Relaxed structures: Fm-3m TiN(100) on P63/mmc WB2(10-12)

5 cells of TiN(100) on 1 of WB2(10-12), with [011] along [1-210]; the film is strained by +0.4% and −0.6% in the plane and +0.2% along its normal. The learned potential PET-MAD placed the film on the substrate, for up to three pairs of terminations. DFT then relaxed up to 6 Å on each side of the interface, with the rest of the substrate held and the rest of the film rigid, and the same atoms of each slab alone.

The interface (40 B, 30 N, 30 Ti and 20 W atoms), relaxed in r2SCAN+rVV10:
120
Lattice="3.0059 0 0 0 14.8714 0 0 0 38.4" pbc="T T F"
W 3.004 12.552 7.223
B 1.503 14.205 7.26
B 0 14.77 7.691
B 1.503 3.631 7.846
W 0.002 5.317 8.011
B 1.504 7.039 8.022
B 0 10.489 8.085
B 1.502 11.232 8.299
W 1.505 1.434 8.447
B 0.001 3.16 8.488
B 0.001 7.454 8.71
W 1.506 9.157 9.18
W 1.502 13.333 9.479
B 0 0.204 9.691
B 3.005 4.426 10.063
W 1.503 6.189 10.284
B 1.503 11.259 10.268
B 1.503 0.523 10.517
B 0.001 7.949 10.494
W 3.005 2.32 10.807
B 3.005 12.156 10.81
B 1.502 4.088 11.059
B 1.503 8.265 11.33
W 0.001 10.061 11.588
W 0 14.218 11.909
B 1.503 1.136 12.15
B 1.503 5.311 12.442
W 0 7.079 12.707
B 0 12.136 12.67
B 0 1.44 12.962
B 1.503 8.875 12.962
W 1.503 3.236 13.217
B 1.503 13.051 13.255
B 0 5.004 13.483
B 0 9.163 13.766
W 1.503 10.965 14.007
W 1.503 0.278 14.339
B 0 2.073 14.6
B 0 6.197 14.902
W 1.503 7.956 15.146
B 1.503 13.057 15.084
B 1.503 2.386 15.444
B 0 9.762 15.384
B 0 13.954 15.635
W 0 4.129 15.72
B 1.503 5.894 15.951
B 1.503 10.077 16.177
W 0 11.859 16.384
W 0 1.212 16.797
B 1.503 2.918 17.184
B 1.503 7.104 17.387
W 0 8.891 17.494
B 0 13.968 17.484
B 0 3.241 17.944
B 1.503 10.6 17.886
B 1.503 14.833 17.973
W 1.503 4.981 18.196
B 0 6.766 18.266
B 0 10.973 18.574
W 1.503 12.75 18.64
Ti 0 0.08 19.991
Ti 0 3.032 20.419
N 1.503 4.579 20.408
N 1.503 1.54 20.463
Ti 0 6.085 20.561
Ti 0 8.955 20.564
N 1.503 13.36 20.618
N 1.503 7.52 20.713
N 1.503 10.365 20.808
Ti 0 11.8 20.782
N 0 3.001 22.542
N 0 0.045 22.63
Ti 1.503 1.5 22.592
Ti 1.503 4.495 22.614
N 0 5.976 22.666
Ti 1.503 7.451 22.744
N 0 8.938 22.74
Ti 1.503 13.468 22.674
Ti 1.503 10.424 22.799
N 0 11.931 22.786
Ti 0 2.995 24.73
Ti 0 0.072 24.799
N 1.503 1.525 24.774
N 1.503 4.484 24.771
Ti 0 5.953 24.796
N 1.503 7.451 24.845
Ti 0 8.942 24.848
Ti 0 11.949 24.824
N 1.503 13.444 24.813
N 1.503 10.441 24.875
N 0.001 0.032 26.907
Ti 1.502 1.52 26.937
N 0.001 3.006 26.907
Ti 1.502 4.494 26.937
N 0.001 5.98 26.907
Ti 1.502 7.469 26.937
N 0.001 8.955 26.907
Ti 1.502 10.443 26.937
N 0.001 11.929 26.907
Ti 1.502 13.417 26.937
Ti 3.006 0.031 29.018
N 1.504 1.519 29.038
Ti 3.006 3.005 29.018
N 1.504 4.493 29.038
Ti 3.006 5.98 29.018
N 1.504 7.467 29.038
Ti 3.006 8.954 29.018
N 1.504 10.441 29.038
Ti 3.006 11.928 29.018
N 1.504 13.416 29.038
Ti 1.505 1.518 31.02
Ti 1.505 4.492 31.02
Ti 1.505 7.466 31.02
Ti 1.505 10.441 31.02
Ti 1.505 13.415 31.02
N 0.003 0.033 31.203
N 0.003 3.007 31.203
N 0.003 5.981 31.203
N 0.003 8.956 31.203
N 0.003 11.93 31.203

The strained slab of Fm-3m TiN(100) alone (30 N and 30 Ti atoms), relaxed in r2SCAN+rVV10:
60
Lattice="3.0059 0 0 0 14.8714 0 0 0 24" pbc="T T F"
N 1.503 1.503 6.675
N 1.503 4.478 6.675
N 1.503 7.452 6.675
N 1.502 10.426 6.675
N 1.503 13.401 6.675
Ti 0 0.016 6.85
Ti 3.005 2.99 6.851
Ti 3.006 5.965 6.851
Ti 3.006 8.939 6.851
Ti 3.005 11.913 6.851
N 0 0.017 8.824
N 0 2.991 8.824
N 0 5.965 8.824
N 0 8.939 8.824
N 0 11.914 8.824
Ti 1.503 1.504 8.864
Ti 1.503 4.478 8.864
Ti 1.503 7.452 8.864
Ti 1.503 10.427 8.864
Ti 1.503 13.401 8.864
Ti 0 0.016 10.911
Ti 0 2.991 10.911
Ti 0 5.965 10.911
Ti 0 8.939 10.911
Ti 0 11.914 10.911
N 1.503 1.504 10.973
N 1.503 4.478 10.973
N 1.503 7.452 10.973
N 1.503 10.426 10.973
N 1.503 13.401 10.973
N 0.001 0.016 13.045
N 0.001 2.991 13.045
N 0.001 5.965 13.045
N 0.001 8.939 13.045
N 0.001 11.913 13.045
Ti 1.502 1.504 13.075
Ti 1.502 4.479 13.075
Ti 1.502 7.453 13.075
Ti 1.502 10.427 13.075
Ti 1.502 13.402 13.075
Ti 3.006 0.016 15.155
N 1.504 1.503 15.175
Ti 3.006 2.99 15.155
N 1.504 4.477 15.175
Ti 3.006 5.964 15.155
N 1.504 7.452 15.175
Ti 3.006 8.938 15.155
N 1.504 10.426 15.175
Ti 3.006 11.913 15.155
N 1.504 13.4 15.175
Ti 1.505 1.502 17.157
Ti 1.505 4.477 17.157
Ti 1.505 7.451 17.157
Ti 1.505 10.425 17.157
Ti 1.505 13.399 17.157
N 0.003 0.017 17.34
N 0.003 2.991 17.34
N 0.003 5.966 17.34
N 0.003 8.94 17.34
N 0.003 11.914 17.34
